Relaxed surfaces of Li3PS4 (Pmn21)

Miller indices refer to the conventional cell with roughly a = 7.7 Å, b = 6.5 Å, c = 6.1 Å. A slab's termination, or an adsorbate's site, needn't be the most stable one. Unless it was free, the lattice is the bulk crystal's, which may come from another functional.

A (110) slab (18 Li, 6 P and 24 S atoms), relaxed in r2SCAN:
48
Lattice="6.1871 0 0 0 10.1526 0 0 0 28.0577" pbc="T T F"
S 2.461 9.728 7.057
S 5.552 6.901 7.513
Li 0.141 9.2 7.519
Li 3.261 7.613 7.784
Li 0.038 2.919 8.233
S 2.434 2.677 8.253
P 3.07 0.781 8.585
S 5.149 0.831 8.604
S 2.049 6.365 9.385
P 6.179 6.398 9.382
S 5.507 4.52 9.864
Li 3.076 4.284 9.955
S 2.427 0.061 10.415
Li 6.173 10.075 10.603
S 5.482 7.735 10.782
Li 3.005 7.805 11.084
Li 6.132 3.656 12.149
S 2.41 3.776 12.238
Li 3.052 1.443 12.344
S 5.484 1.241 12.531
Li 6.128 7.146 13.035
S 2.357 6.921 13.369
P 3.068 5.028 13.716
S 5.117 5.118 13.788
S 2.023 0.46 14.269
P 6.162 0.55 14.342
S 5.45 8.809 14.689
Li 3.035 8.584 15.023
S 2.39 4.337 15.526
Li 6.146 4.135 15.713
S 5.504 1.802 15.82
Li 3.038 1.921 15.909
Li 6.098 7.925 16.973
S 2.389 7.996 17.275
Li 3.079 5.655 17.455
S 5.52 5.516 17.642
Li 6.169 1.294 18.103
S 2.413 1.058 18.194
P 3.085 9.332 18.675
S 5.142 9.365 18.673
S 2.056 4.747 19.454
P 6.163 4.796 19.473
Li 3.132 2.659 19.824
S 5.527 2.901 19.804
Li 0.168 8.117 20.273
Li 3.235 6.53 20.538
S 2.459 8.829 20.545
S 5.554 6.002 21

A (010) slab (12 Li, 4 P and 16 S atoms), relaxed in r2SCAN:
32
Lattice="6.1871 0 0 0 7.7336 0 0 0 24.9439" pbc="T T F"
S 5.589 2.183 6.94
S 5.589 5.551 6.94
Li 3.273 1.977 7.44
Li 3.273 5.757 7.44
P 6.163 3.867 7.931
S 2.044 3.867 8.013
Li 6.105 0 8.186
S 2.399 0 8.458
S 5.434 3.867 9.87
Li 2.989 3.867 10.223
P 3.069 0 10.404
S 5.118 0 10.442
Li 6.138 2.013 11.229
Li 6.138 5.72 11.229
S 2.377 1.675 11.358
S 2.377 6.058 11.358
S 5.471 2.191 13.586
S 5.471 5.542 13.586
Li 3.044 1.854 13.714
Li 3.044 5.88 13.714
S 2.024 3.867 14.502
P 6.163 3.867 14.54
Li 6.082 0 14.721
S 2.34 0 15.074
S 5.493 3.867 16.486
Li 3.011 3.867 16.758
S 5.137 0 16.93
P 3.07 0 17.013
Li 0.179 1.89 17.504
Li 0.179 5.844 17.504
S 2.495 1.684 18.004
S 2.495 6.05 18.004

A (120) slab (24 Li, 8 P and 32 S atoms), relaxed in r2SCAN:
64
Lattice="6.1871 0 0 0 16.8078 0 0 0 27.006" pbc="T T F"
S 5.547 4.084 6.988
Li 3.249 4.682 7.383
S 2.445 6.924 7.401
Li 0.13 6.257 7.707
S 5.605 1.043 8.399
P 6.168 2.987 8.587
S 2.05 3.063 8.604
Li 3.275 1.1 8.878
P 3.049 7.617 9.217
S 5.129 7.652 9.273
S 2.413 9.525 9.46
Li 0.02 9.769 9.453
S 5.593 13.94 10.032
S 5.457 3.832 10.341
Li 6.125 16.402 10.394
Li 3.277 14.282 10.486
S 2.415 16.497 10.602
Li 2.989 3.945 10.65
S 2.393 6.395 10.756
Li 6.137 6.128 10.863
S 5.445 10.897 11.423
Li 3.023 10.542 11.578
P 6.159 12.819 11.63
S 2.025 12.707 11.673
Li 6.135 2.661 12.329
P 3.078 0.461 12.391
S 5.125 0.498 12.44
S 2.373 2.374 12.589
Li 3.048 7.13 12.998
S 5.484 6.861 13.096
Li 6.083 9.371 13.3
S 5.449 13.581 13.402
S 2.355 9.36 13.604
Li 2.989 13.569 13.706
S 2.39 16.079 13.91
Li 6.141 15.811 14.008
S 5.466 3.759 14.417
S 2.032 5.634 14.566
P 6.171 5.671 14.615
Li 3.042 3.472 14.677
S 5.118 10.234 15.333
P 3.065 10.122 15.376
Li 6.117 12.398 15.427
S 2.352 12.043 15.583
Li 3.043 0.005 16.143
S 5.487 16.545 16.25
Li 6.082 2.187 16.356
S 5.508 6.443 16.404
Li 0.183 8.658 16.52
Li 3.032 6.538 16.612
S 2.364 2.301 16.665
S 2.5 9 16.974
S 5.506 13.415 17.546
Li 3.113 13.171 17.553
S 2.036 15.288 17.733
P 6.143 15.324 17.789
Li 0.182 5.033 18.128
P 3.075 3.146 18.419
S 5.143 3.07 18.402
S 2.512 5.09 18.607
Li 3.223 16.683 19.299
Li 0.155 1.451 19.623
S 5.538 16.017 19.605
S 2.453 2.049 20.018

A (230) slab (36 Li, 12 P and 48 S atoms), relaxed in r2SCAN with the first 48 atoms held:
96
Lattice="6.1871 0 0 0 26.671 0 0 0 27.2637" pbc="T T F"
Li 3.098 24.007 10.845
Li 3.098 10.584 10.894
P 3.102 17.289 10.858
S 5.153 17.317 10.906
S 2.424 19.225 10.86
S 5.517 23.71 10.929
Li 6.132 26.195 10.884
S 2.419 26.308 11.085
S 5.512 13.698 12.364
S 2.424 16.297 12.52
S 2.059 22.69 12.543
Li 0.004 2.751 12.555
Li 3.038 13.812 12.565
Li 0.004 15.999 12.605
S 5.517 20.781 12.589
P 0.008 22.717 12.591
P 3.102 0.59 12.765
S 5.153 0.618 12.814
S 2.424 2.526 12.767
S 5.517 7.01 12.836
Li 3.098 7.308 12.752
Li 6.132 9.495 12.792
Li 3.098 20.556 12.802
S 2.419 9.609 12.992
S 5.512 23.67 14.271
S 2.424 26.269 14.428
S 5.517 4.082 14.496
P 0.008 6.018 14.498
S 2.059 5.991 14.45
Li 0.004 12.723 14.462
Li 3.038 23.784 14.472
Li 0.004 25.971 14.512
Li 3.098 3.857 14.709
P 3.102 10.562 14.673
S 5.153 10.589 14.721
S 2.424 12.498 14.675
S 5.517 16.982 14.743
Li 3.098 17.28 14.659
Li 6.132 19.467 14.699
S 2.419 19.581 14.9
S 5.512 6.971 16.179
S 2.424 9.57 16.335
Li 3.038 7.085 16.379
Li 0.004 9.272 16.419
S 5.517 14.054 16.404
P 0.008 15.99 16.406
S 2.059 15.962 16.357
Li 0.004 22.695 16.369
S 5.58 3.618 7.048
S 2.484 6.482 7.167
Li 3.285 4.254 7.361
Li 0.174 5.847 7.533
S 5.644 0.734 8.744
P 0.02 2.69 8.75
S 2.087 2.778 8.747
P 3.097 7.361 8.9
S 2.479 9.29 8.922
Li 0.089 9.484 8.89
S 5.177 7.378 8.952
S 5.565 13.609 8.971
S 2.486 16.411 9.118
Li 3.335 0.894 9.278
Li 3.253 14.184 9.28
Li 0.156 15.847 9.426
S 5.5 3.692 10.419
S 2.437 6.326 10.57
Li 3.028 3.887 10.682
Li 6.181 6.035 10.698
S 5.52 10.784 10.747
P 0.007 12.719 10.691
S 2.063 12.701 10.665
Li 0.057 19.428 10.782
Li 3.15 13.851 16.482
S 2.427 22.495 16.517
Li 3.088 0.573 16.566
Li 6.122 2.721 16.582
P 3.1 20.56 16.573
S 5.157 20.578 16.599
S 5.53 0.282 16.693
S 2.407 2.916 16.845
Li 3.25 17.432 17.838
Li 0.242 5.714 17.986
Li 0.159 19.096 17.984
S 5.579 16.868 18.145
S 2.471 19.67 18.293
S 5.573 23.989 18.342
S 2.083 25.901 18.312
Li 3.183 23.795 18.374
P 0.003 25.918 18.363
S 5.181 3.83 18.517
P 3.113 3.918 18.514
S 2.551 5.874 18.52
Li 3.268 0.761 19.731
Li 0.192 2.354 19.903
S 5.578 0.127 20.097
S 2.487 2.99 20.215
